Relaxed structures: amorphous Si oxynitride with 85% N

A learned potential made each cell by melting and quenching, and DFT then relaxed it at 0 K.

A cell of the glass, with its volume free (N50O9Si42), relaxed in r2SCAN+rVV10:
101
Lattice="10.3516 0 0 0 10.3516 0 0 0 10.3516" pbc="T T T"
N 1.608 2.847 0.193
N 9.672 4.522 0.299
N 7.176 5.263 0.25
N 4.644 6.561 0.341
Si 5.524 8.061 0.48
Si 2.895 9.585 0.478
N 2.03 8.007 0.564
Si 8.347 1.481 0.657
O 8.899 8.079 1.158
N 5.371 4.073 1.307
N 7.594 2.567 1.645
Si 7.077 4.188 1.643
N 3.75 9.983 1.786
N 8.642 0.379 1.974
Si 1.53 2.862 1.965
O 5.964 8.249 1.99
Si 9.73 4.792 2.143
Si 1.285 7.657 2.096
N 0.601 6.033 2.238
N 2.7 4.114 2.402
Si 9.034 9.121 2.412
Si 4.327 3.669 2.581
N 1.706 1.346 2.708
N 0.371 9.021 2.785
Si 3.289 0.682 2.944
Si 7.526 1.348 2.874
N 0.105 3.351 2.872
N 8.091 4.795 2.975
Si 2.037 5.542 3.112
N 2.622 7.196 3.136
N 4.32 2.083 3.282
N 6.262 0.273 3.364
Si 6.203 8.941 3.429
Si 1.01 0.052 3.664
O 5.006 4.742 3.675
N 7.95 8.626 3.685
N 7.138 2.388 4.2
N 2.613 9.95 4.223
Si 5.595 1.543 4.276
Si 3.136 8.296 4.39
O 9.821 6.863 4.535
Si 0.055 2.648 4.558
Si 7.808 3.926 4.589
N 4.988 8.324 4.573
N 10.082 0.815 4.687
N 1.684 5.171 4.741
Si 8.563 7.802 5.028
Si 5.099 4.682 5.273
N 9.295 3.688 5.45
Si 0.798 6.464 5.439
N 1.415 2.668 5.636
O 7.214 7.072 5.626
N 2.049 7.664 5.712
N 5.181 1.102 5.843
N 4.018 3.476 5.766
Si 2.398 4.054 5.793
N 6.663 4.371 5.847
Si 5.641 7.44 5.902
N 4.616 6.085 6.097
Si 9.554 0.085 6.247
N 9.271 8.69 6.348
Si 4.279 2.219 6.902
N 10.284 6.021 6.885
Si 6.42 1.007 7.016
N 8.123 0.829 7.056
Si 9.62 4.384 7.061
Si 1.234 2.099 7.241
O 2.556 4.773 7.259
Si 2.291 8.031 7.342
N 0.4 0.593 7.428
O 5.625 8.128 7.375
O 3.282 9.321 7.357
Si 6.593 4.156 7.594
Si 3.928 5.614 7.62
Si 9.828 7.509 7.666
N 5.894 2.538 7.843
N 2.848 2.024 7.887
N 0.318 3.381 8.024
N 8.202 4.485 8.106
N 5.499 0.223 8.205
N 0.883 8.336 8.195
Si 4.676 9.172 8.175
N 3.115 6.886 8.373
N 5.284 4.969 8.533
Si 8.541 0.781 8.771
Si 0.627 9.895 8.825
N 8.914 6.961 9.033
N 9.273 9.645 9.269
Si 5.613 1.433 9.416
Si 8.535 5.355 9.603
Si 2.753 1.785 9.665
N 1.912 0.194 9.792
N 7.191 1.002 9.849
N 9.483 1.841 9.796
Si 0.119 3.227 9.76
N 4.242 8.833 9.845
O 6.829 8.374 9.929
Si 3.274 7.288 9.993
Si 8.458 8.304 9.965
N 4.284 1.82 10.273
Si 5.485 5.144 10.297

A cell of the glass, with its volume free (N50O9Si42), relaxed in r2SCAN+rVV10:
101
Lattice="10.3297 0 0 0 10.3297 0 0 0 10.3297" pbc="T T T"
O 3.657 2.934 0.07
N 0.738 3.615 0.155
N 7.208 6.7 0.17
N 9.805 0.966 0.345
Si 3.305 6.293 0.324
O 4.131 9.667 0.427
N 6.084 4.284 0.589
N 6.776 10.253 0.6
Si 2.073 2.622 0.747
N 9.437 7.424 0.683
Si 0.8 7.317 0.917
N 1.425 8.974 0.884
Si 7.7 3.675 0.998
Si 8.278 0.724 1.066
Si 4.621 3.897 1.324
N 3.349 4.976 1.44
Si 3.068 9.014 1.484
Si 8.087 6.614 1.613
N 8.646 4.944 1.694
N 3.313 7.35 1.691
N 7.826 2.234 1.902
N 1.005 6.114 2.134
O 5.747 8.438 2.182
Si 6.66 9.769 2.274
N 2.303 2.243 2.374
N 8.36 10.171 2.539
Si 10.063 5.1 2.64
Si 2.601 6.098 2.878
N 4.869 3.41 2.972
N 3.095 9.797 2.984
N 7.319 6.885 3.208
Si 7.794 1.284 3.393
Si 2.262 0.872 3.456
O 0.1 3.788 3.531
Si 5.729 7.47 3.52
Si 3.257 3.13 3.569
N 6.284 0.447 3.701
O 9.533 6.068 3.839
N 2.521 4.607 4.028
N 0.749 0.365 4.125
N 4.983 6.06 4.116
Si 5.562 4.42 4.202
N 2.4 7.338 4.256
Si 8.056 5.916 4.445
Si 3.332 8.803 4.396
N 3.211 1.802 4.616
N 7.243 4.342 4.55
N 5.005 8.589 4.638
N 8.552 1.935 4.784
Si 1.066 4.166 4.841
Si 10.164 1.439 5.139
Si 5.932 9.936 5.161
Si 1.009 9.641 5.599
O 4.822 4.276 5.699
N 2.751 9.808 5.72
N 0.835 2.733 5.754
Si 7.859 3.205 5.751
Si 1.862 6.796 5.818
N 0.741 5.487 5.881
Si 4.578 5.935 5.878
O 7.107 9.2 6.047
Si 3.547 1.02 6.093
N 8.335 6.351 6.061
N 10.098 0.202 6.331
N 5.227 0.673 6.322
N 0.933 8.095 6.507
Si 9.652 5.509 6.846
N 3.261 6.542 6.761
N 8.929 3.954 6.883
N 5.62 6.872 6.861
N 6.87 2.724 7.131
Si 7.184 6.508 7.287
Si 1.291 2.64 7.408
N 2.85 1.808 7.529
Si 6.225 1.265 7.638
Si 7.095 9.076 7.714
Si 9.544 0.382 7.909
Si 4.38 7.487 8.027
N 7.753 0.3 8.111
O 1.551 4.118 8.108
Si 1.416 8.447 8.092
Si 7.793 3.746 8.187
N 8.045 7.77 8.16
N 10.301 1.914 8.276
N 6.938 5.195 8.391
O 2.976 8.473 8.465
N 5.562 8.862 8.526
N 9.786 5.83 8.621
N 0.324 9.548 8.784
N 5.141 1.17 9.029
Si 3.499 1.619 9.139
Si 0.867 5.019 9.316
N 4.52 6.343 9.452
Si 8.669 6.973 9.518
N 8.334 3.2 9.746
Si 9.891 2.484 9.823
Si 6.072 5.652 9.808
N 1.685 6.45 9.89
Si 5.45 9.971 9.85
N 2.116 1.145 10.125
Si 0.846 10.279 10.273

A cell of the glass, with its volume free (N50O9Si42), relaxed in r2SCAN+rVV10:
101
Lattice="10.4628 0 0 0 10.4628 0 0 0 10.4628" pbc="T T T"
N 2.852 5.614 0.048
N 5.806 6.045 0.053
N 1.363 2.968 0.183
Si 1.412 4.626 0.252
Si 5.689 7.732 0.328
N 1.238 8.687 0.356
Si 4.375 5.069 0.514
N 8.987 2.155 0.621
Si 0.315 1.891 0.757
Si 9.116 5.471 0.8
N 4.087 8.15 0.882
Si 8.521 8.337 1.156
O 7.931 4.526 1.37
N 0.24 5.106 1.421
N 6.836 8.266 1.546
Si 6.053 0.794 1.618
N 5.982 2.575 1.611
N 9.067 6.864 1.729
N 0.894 0.703 1.758
Si 7.807 2.973 1.794
Si 0.924 9.256 2.044
N 9.515 9.416 2.043
N 4.345 4.765 2.097
O 4.834 10.429 2.16
Si 4.031 9.022 2.411
Si 10.453 6.315 2.623
N 7.338 0.684 2.737
Si 4.619 3.344 2.777
N 2.518 9.706 2.788
Si 2.183 0.964 2.854
N 3.347 2.236 3.067
N 0.914 7.692 3.09
Si 6.614 7.659 3.186
Si 8.556 9.996 3.291
O 6.784 6.023 3.36
N 7.939 3.242 3.488
N 4.978 8.114 3.534
Si 6.917 4.577 4.134
Si 7.712 1.675 4.172
N 7.713 8.717 4.169
N 5.46 3.591 4.304
N 10.321 5.731 4.269
N 9.14 0.729 4.361
N 1.418 1.45 4.364
Si 2.698 2.534 4.728
Si 0.73 7.207 4.731
Si 10.422 1.528 5.11
Si 4.731 7.641 5.148
O 4.147 6.135 5.241
N 2.386 4.028 5.304
Si 9.515 4.81 5.492
N 3.883 1.513 5.601
N 6.741 1.56 5.607
Si 5.276 2.52 5.625
N 7.757 5.009 5.587
O 10.043 8.096 5.566
N 9.731 3.081 5.695
N 6.258 7.379 5.844
Si 7.541 8.493 5.873
Si 2.867 5.436 5.985
N 1.868 7.002 6.046
N 3.992 8.847 6.078
Si 3.839 0.086 6.547
Si 7.017 6.113 6.702
N 10.399 0.975 6.764
N 9.994 5.644 6.955
Si 2.635 8.311 7.03
Si 6.839 0.731 7.093
O 5.226 3.248 7.058
Si 9.914 7.387 7.051
N 7.639 9.707 7.112
Si 9.511 2.327 7.202
N 2.276 10.04 7.185
N 8.162 7.39 7.336
N 5.232 0.425 7.677
N 3.33 5.208 7.66
Si 0.704 10.297 7.696
O 8.031 1.613 8.041
N 6.209 5.414 7.992
N 0.17 8.605 8.017
Si 4.752 4.389 8.088
N 9.643 3.311 8.531
Si 9.921 5.002 8.524
Si 7.645 8.647 8.561
N 2.793 7.685 8.66
Si 2.455 6.012 8.903
N 0.878 5.441 9.222
O 0.255 0.222 9.281
N 6.086 8.686 9.338
Si 5.163 10.195 9.252
Si 8.451 2.581 9.5
Si 6.948 5.18 9.518
N 8.655 5.598 9.599
N 7.042 3.431 9.669
N 4.556 3.745 9.716
Si 10.452 9.06 9.679
O 3.594 10.01 9.651
N 8.768 8.72 9.928
Si 2.879 8.588 10.151
N 5.92 0.882 10.307
Si 5.688 2.628 10.29

A cell of the glass, with its volume free (N50O9Si42), relaxed in r2SCAN+rVV10:
101
Lattice="10.2518 0 0 0 10.2518 0 0 0 10.2518" pbc="T T T"
O 9.192 2.361 0.139
O 6.912 7.678 0.061
N 5.124 5.391 0.306
Si 3.803 8.982 0.271
N 2.105 8.573 0.45
O 4.905 3.025 0.577
N 3.76 0.401 0.653
Si 5.289 1.314 0.87
Si 1.38 4.871 0.975
N 0.281 6.147 1.385
O 4.663 8.153 1.398
N 0.723 0.719 1.49
Si 9.056 3.249 1.525
O 7.96 4.534 1.507
Si 4.522 4.535 1.741
N 0.513 3.561 1.768
N 2.79 4.484 1.828
Si 2.495 0.625 1.883
Si 1.816 8.281 2.119
N 5.667 1.186 2.598
Si 7.177 5.509 2.609
N 8.026 7.002 2.597
N 0.171 8.437 2.677
N 3.043 1.946 2.752
N 8.437 2.346 2.804
Si 1.918 3.241 2.765
Si 9.762 6.809 2.776
Si 4.521 7.459 2.847
Si 9.846 10.115 2.754
N 5.342 5.922 2.859
N 2.787 7.094 2.929
N 2.493 9.605 2.998
N 8.09 9.827 3.021
Si 7.269 1.116 3.197
N 4.99 3.664 3.195
Si 7.398 8.281 3.612
Si 4.538 2.063 3.685
N 5.607 8.384 3.872
N 7.547 4.797 4.115
N 0.194 0.532 4.235
N 0.204 5.966 4.182
Si 8.157 3.203 4.331
Si 4.721 4.859 4.409
Si 1.919 6.563 4.351
Si 1.556 9.652 4.437
N 1.567 3.094 4.45
N 7.201 1.859 4.814
N 3.044 5.342 4.827
O 4.652 0.564 5.043
Si 0.383 2.053 5.167
N 7.837 7.452 5.163
N 1.606 8.079 5.179
N 9.512 3.403 5.309
Si 5.387 9.28 5.299
N 4.194 3.07 5.433
O 2.238 0.327 5.534
Si 2.619 3.836 5.505
Si 7.243 5.834 5.478
Si 9.843 5.146 5.726
N 5.571 5.546 5.757
N 6.933 9.711 5.87
Si 7.123 1.098 6.328
Si 3.554 0.277 6.38
Si 8.081 8.579 6.439
N 4.216 8.953 6.545
N 8.288 5.246 6.664
Si 0.787 7.941 6.67
N 9.716 9.098 6.704
N 0.569 1.587 6.843
N 0.626 6.161 6.838
Si 4.567 2.593 7.103
N 1.969 3.862 7.114
N 5.952 1.724 7.334
Si 4.865 5.466 7.334
N 3.309 1.477 7.549
N 3.367 6.278 7.537
Si 9.809 0.409 7.561
N 8.263 1.11 7.636
Si 1.783 2.283 7.822
Si 3.484 7.966 7.788
Si 1.853 5.416 7.858
O 7.635 8.185 7.936
N 1.823 8.463 7.987
N 4.544 3.947 8.102
Si 7.654 5.039 8.272
N 6.148 6.022 8.319
Si 7.05 1.796 8.744
N 7.086 3.564 8.992
N 0.215 0.179 9.127
N 4.438 8.121 9.204
N 8.651 5.902 9.31
Si 8.202 7.591 9.317
O 1.445 2.406 9.433
Si 0.951 8.916 9.445
Si 5.497 4.024 9.55
N 1.301 5.378 9.52
Si 5.582 6.89 9.742
N 9.831 7.971 9.722
Si 10.146 6.302 9.968
N 6.508 0.991 10.08
Si 0.321 1.464 10.236

A cell of the glass, with its volume free (N48O8Si40), relaxed in r2SCAN+rVV10:
96
Lattice="10.3736 0 0 0 10.3736 0 0 0 10.3736" pbc="T T T"
Si 1.883 0.076 0.07
Si 5.694 8.61 0.088
Si 7.251 0.633 0.332
N 5.686 10.288 0.307
Si 5.714 3.134 0.456
N 8.588 3.484 0.483
N 2.55 4.336 0.533
Si 8.825 5.116 0.526
Si 5.809 5.932 0.534
N 9.718 8.01 0.457
O 4.249 2.285 0.561
N 3.108 0.107 1.236
Si 0.132 6.641 1.188
Si 4.636 0.739 1.328
N 6.731 2 1.31
Si 8.294 8.596 1.275
N 5.66 4.507 1.419
N 5.578 7.442 1.426
N 8.364 10.271 1.375
N 0.755 10.335 1.502
N 1.696 6.604 1.88
Si 8.187 2.788 1.997
Si 2.357 4.983 2.076
N 9.217 5.772 2.051
Si 9.69 0.419 2.264
O 9.573 1.999 2.303
Si 2.045 0.119 2.622
O 4.922 0.336 2.889
N 7.897 8.122 2.902
Si 5.284 4.63 3.094
Si 6.265 7.463 3.076
N 3.705 5.311 3.181
N 1.432 4.178 3.294
N 8.11 3.674 3.424
Si 1.735 7.555 3.357
O 0.12 7.83 3.37
N 2.607 9.022 3.356
Si 8.241 5.378 3.456
N 6.55 5.846 3.522
N 5.217 3.111 3.769
Si 4.216 9.535 3.773
N 9.595 10.219 3.903
N 2.063 1.301 3.969
Si 9.191 8.556 4.011
N 5.29 8.301 4.205
Si 1.315 2.88 4.406
Si 2.512 5.059 4.443
O 2.012 6.612 4.673
N 10.11 2.449 5.119
Si 8.709 3.518 5.068
N 9.007 5.302 5.088
Si 5.752 3.109 5.268
Si 9.962 0.687 5.409
N 4.021 10.121 5.38
Si 2.516 0.578 5.574
N 2.363 3.815 5.588
N 8.968 8.002 5.627
Si 4.935 8.752 5.886
N 7.251 3.239 6.003
N 1.016 10.372 6.201
N 8.49 0.417 6.329
Si 9.466 6.459 6.263
N 4.904 3.486 6.677
Si 8.094 9.111 6.673
N 6.414 8.619 6.838
N 3.971 7.733 6.91
N 2.742 1.589 6.979
Si 3.233 3.221 6.971
O 0.505 5.897 6.966
Si 6.388 3.952 7.528
N 6.347 5.854 7.62
Si 5.49 7.376 7.746
Si 1.526 0.738 7.916
Si 8.941 0.609 8.031
O 10.353 1.358 8.114
N 8.266 4.111 8.14
N 9.057 6.782 8.167
N 8.982 9.298 8.167
Si 7.764 5.671 8.546
Si 3.101 8.146 8.464
N 2.984 3.861 8.561
Si 0.475 6.163 8.607
N 2.152 6.675 8.945
N 2.08 9.559 8.879
N 6.167 3.288 9.215
N 4.738 8.12 9.172
N 7.971 1.278 9.251
Si 8.819 8.138 9.324
Si 7.899 2.993 9.363
Si 3.066 5.299 9.521
N 1.874 1.549 9.622
O 4.6 5.725 9.811
Si 2.744 2.89 9.981
N 10.344 5.567 10.137
N 7.41 5.855 10.202
N 7.376 8.487 10.164
